Trigonal Pb3Y2MoO9 from first principles

This crystal was built from Ba3Y2MoO9 (P-3m1; itself a constructed crystal) by replacing Ba by Pb.

The geometry is from HSE06 (VASP, 520 eV cutoff) under symmetry constraints. Single-point runs followed with G0W0@r2SCAN (VASP). Values from r2SCAN (VASP) follow a separate relaxation.

Computing times, on virtual CPUs of a shared Intel Xeon server
Method | k-points | One run
HSE06 (VASP) | 3×3×2 | 9.4 min on 16 CPUs
r2SCAN (VASP) | 5×5×4 | 5.2 min on 2 CPUs
r2SCAN-L (VASP) | 5×5×4 | 6.6 min on 1 CPU
revTPSS (VASP) | 5×5×4 | 9.5 min on 1 CPU
B1WC (VASP) | 3×3×2 | 4.8 min on 16 CPUs
G0W0@r2SCAN (VASP) | 3×3×2 | 19 min on 16 CPUs
evGW0@r2SCAN (VASP) | 2×2×2 | 8.4 min on 16 CPUs
One run is the wall time to compute the 15-atom cell from scratch, at fixed geometry with those k-points, plus any analysis of its bands, orbitals and charges, which differs between methods. Semilocal runs correct the energies, forces and stresses of HSE06 (VASP) for a coarse k-mesh, and a single run's time leaves them out.

A machine-learned potential finds that this structure, once disturbed, distorts and gains at least 53 meV per atom. The G0W0@r2SCAN gap is rough, as its basis and k-mesh aren't fully converged. Spin-orbit coupling is left out of the properties listed below, though the crystal holds Pb. The HSE06 k-mesh is coarse, which can put its gap about 0.05 eV off.

The crystal is trigonal (P-3m1). Its primitive cell in POSCAR format:
Pb3Y2MoO9
1.0
6.0441 0 0
-3.022 5.2343 0
0 0 7.1177
O Y Mo Pb
9 2 1 3
Direct
0.5 0 0
0 0.5 0
0.5 0.5 0
0.1457 0.8543 0.659
0.8543 0.1457 0.341
0.1457 0.2914 0.659
0.8543 0.7086 0.341
0.7086 0.8543 0.659
0.2914 0.1457 0.341
0.3333 0.6667 0.788
0.6667 0.3333 0.212
0 0 0.5
0 0 0
0.3333 0.6667 0.2368
0.6667 0.3333 0.7632

Property | Method and value
Band gap (eV) | HSE06 gives 3.24, G0W0@r2SCAN gives 2.86, r2SCAN gives 2.28
Formation energy (eV/atom) | HSE06 gives −2.148, r2SCAN gives −2.341
Volume per atom (Å³) | HSE06 gives 15.01, r2SCAN gives 15.13
Harmonic-mean electron mass (m_e) | r2SCAN gives 0.665

In HSE06 the gap is indirect; the valence edge is mainly O p; the conduction edge is mainly Mo d. The self-consistent evGW0@r2SCAN in the program VASP gives a band gap of 2.96 eV.

At 0 K, the machine-learned potential PET-OMat-S finds it unstable, with imaginary vibration at the zone centre (down to 111i cm⁻¹).